Relaxed structures: I4/mcm W2B(101) on Fm-3m NaI(100)

3 cells of W2B(101) on 3 of NaI(100), with [1-1-1] along [011]; the film is strained by +4.2% and −3.4% in the plane and +0.0% along its normal. The learned potential PET-MAD placed the film on the substrate, for up to three pairs of terminations. DFT then relaxed up to 6 Å on each side of the interface, with the rest of the substrate held and the rest of the film rigid, and the same atoms of each slab alone.

The interface (21 B, 18 I, 18 Na and 42 W atoms), relaxed in r2SCAN+rVV10:
99
Lattice="4.512 0 0 0 13.5359 0 0 0 43.2" pbc="T T F"
I 0.006 -0.001 6.753
I 0.006 4.511 6.753
I 0.006 9.023 6.753
Na 2.263 2.256 6.926
Na 2.263 6.768 6.926
Na 2.263 11.28 6.926
Na 0.012 0.005 9.962
I 2.259 2.257 10.028
Na 0.012 4.517 9.962
I 2.259 6.769 10.028
Na 0.012 9.028 9.962
I 2.259 11.281 10.028
I 0 0 13.185
Na 2.256 2.256 13.185
I 0 4.512 13.185
Na 2.256 6.768 13.185
I 0 9.024 13.185
Na 2.256 11.28 13.185
Na 0 0 16.376
I 2.256 2.256 16.376
Na 0 4.512 16.376
I 2.256 6.768 16.376
Na 0 9.024 16.376
I 2.256 11.28 16.376
Na 2.263 6.83 19.473
Na 2.304 2.275 19.556
I 0.047 4.529 19.561
I 4.499 9.077 19.571
Na 2.256 11.269 19.585
I 0.038 13.529 19.642
I 2.332 6.852 22.554
I 2.523 2.335 22.761
Na 0.297 4.606 22.78
Na 4.29 0.01 22.867
I 1.97 11.127 22.944
Na 4.464 8.909 23.032
W 3.57 3.208 25.442
W 2.125 7.58 25.403
W 0.701 12.2 25.41
B 1.247 3.749 25.584
B 4.337 8.202 25.62
B 2.952 12.701 25.701
W 1.531 1.373 25.809
W 3.056 10.38 25.772
W 0.026 5.859 25.885
W 3.864 0.73 27.013
W 2.334 5.198 27.014
W 0.848 9.729 26.983
B 0.989 7.356 27.339
B 3.969 11.869 27.282
B 2.513 2.794 27.376
W 0.256 3.373 27.691
W 3.247 7.901 27.666
W 1.74 12.39 27.668
W 0.088 5.793 28.838
W 3.115 10.31 28.839
W 1.607 1.261 28.854
B 3.843 1.818 29.168
B 2.325 6.347 29.154
B 0.848 10.834 29.166
W 2.561 3.951 29.443
W 1.057 8.465 29.423
W 4.067 12.959 29.424
W 0.351 3.29 30.674
W 3.359 7.802 30.674
W 1.855 12.314 30.674
B 0.584 0.873 30.957
B 3.592 5.385 30.957
B 2.088 9.897 30.957
W 2.818 1.457 31.241
W 1.314 5.969 31.241
W 4.322 10.481 31.241
W 2.646 3.859 32.461
W 1.142 8.371 32.461
W 4.15 12.883 32.461
B 0.358 4.42 32.791
B 3.366 8.932 32.791
B 1.862 13.444 32.791
W 0.579 2.001 33.028
W 3.587 6.513 33.028
W 2.083 11.025 33.028
W 2.892 1.39 34.269
W 1.388 5.902 34.269
W 4.396 10.414 34.269
B 1.577 3.48 34.473
B 0.073 7.992 34.473
B 3.081 12.504 34.473
W 3.812 4.075 34.943
W 2.308 8.587 34.943
W 0.804 13.099 34.943
W 0.695 2.001 36.057
W 3.703 6.513 36.057
W 2.199 11.025 36.057
B 2.915 2.494 36.44
B 1.411 7.006 36.44
B 4.419 11.518 36.44
W 3.188 0.187 36.472
W 1.685 4.699 36.472
W 0.18 9.211 36.472

The strained slab of I4/mcm W2B(101) alone (21 B and 42 W atoms), relaxed in r2SCAN+rVV10:
63
Lattice="4.512 0 0 0 13.5359 0 0 0 25.6" pbc="T T F"
W 3.626 3.203 7.305
B 1.25 3.84 7.345
W 2.122 7.715 7.305
B 4.258 8.352 7.345
W 0.618 12.226 7.305
B 2.754 12.864 7.345
W 1.563 1.461 7.696
W 0.059 5.973 7.696
W 3.067 10.485 7.696
W 3.873 0.714 8.825
W 2.369 5.226 8.825
W 0.865 9.738 8.825
B 2.575 2.802 9.269
B 1.071 7.314 9.269
B 4.079 11.826 9.269
W 0.278 3.426 9.512
W 3.286 7.938 9.512
W 1.782 12.45 9.512
W 1.586 1.308 10.698
W 0.083 5.82 10.698
W 3.091 10.332 10.698
B 3.812 1.894 10.964
B 2.308 6.406 10.964
B 0.804 10.918 10.964
W 2.567 4.004 11.284
W 1.063 8.516 11.284
W 4.071 13.028 11.284
W 0.357 3.329 12.52
W 3.365 7.841 12.52
W 1.861 12.353 12.52
B 0.59 0.913 12.803
B 3.598 5.425 12.803
B 2.094 9.937 12.803
W 2.824 1.496 13.087
W 1.32 6.008 13.087
W 4.328 10.52 13.087
W 2.651 3.898 14.307
W 1.147 8.411 14.307
W 4.155 12.922 14.307
B 0.363 4.459 14.636
B 3.371 8.971 14.636
B 1.867 13.483 14.636
W 0.585 2.04 14.874
W 3.592 6.552 14.874
W 2.088 11.064 14.874
W 2.898 1.43 16.114
W 1.394 5.942 16.114
W 4.402 10.454 16.114
B 1.582 3.519 16.319
B 0.078 8.031 16.319
B 3.086 12.543 16.319
W 3.817 4.114 16.789
W 2.314 8.626 16.789
W 0.81 13.138 16.789
W 0.7 2.041 17.903
W 3.708 6.553 17.903
W 2.204 11.065 17.903
W 3.194 0.226 18.318
B 2.92 2.533 18.286
W 1.69 4.738 18.318
B 1.416 7.045 18.286
W 0.186 9.25 18.318
B 4.424 11.557 18.286
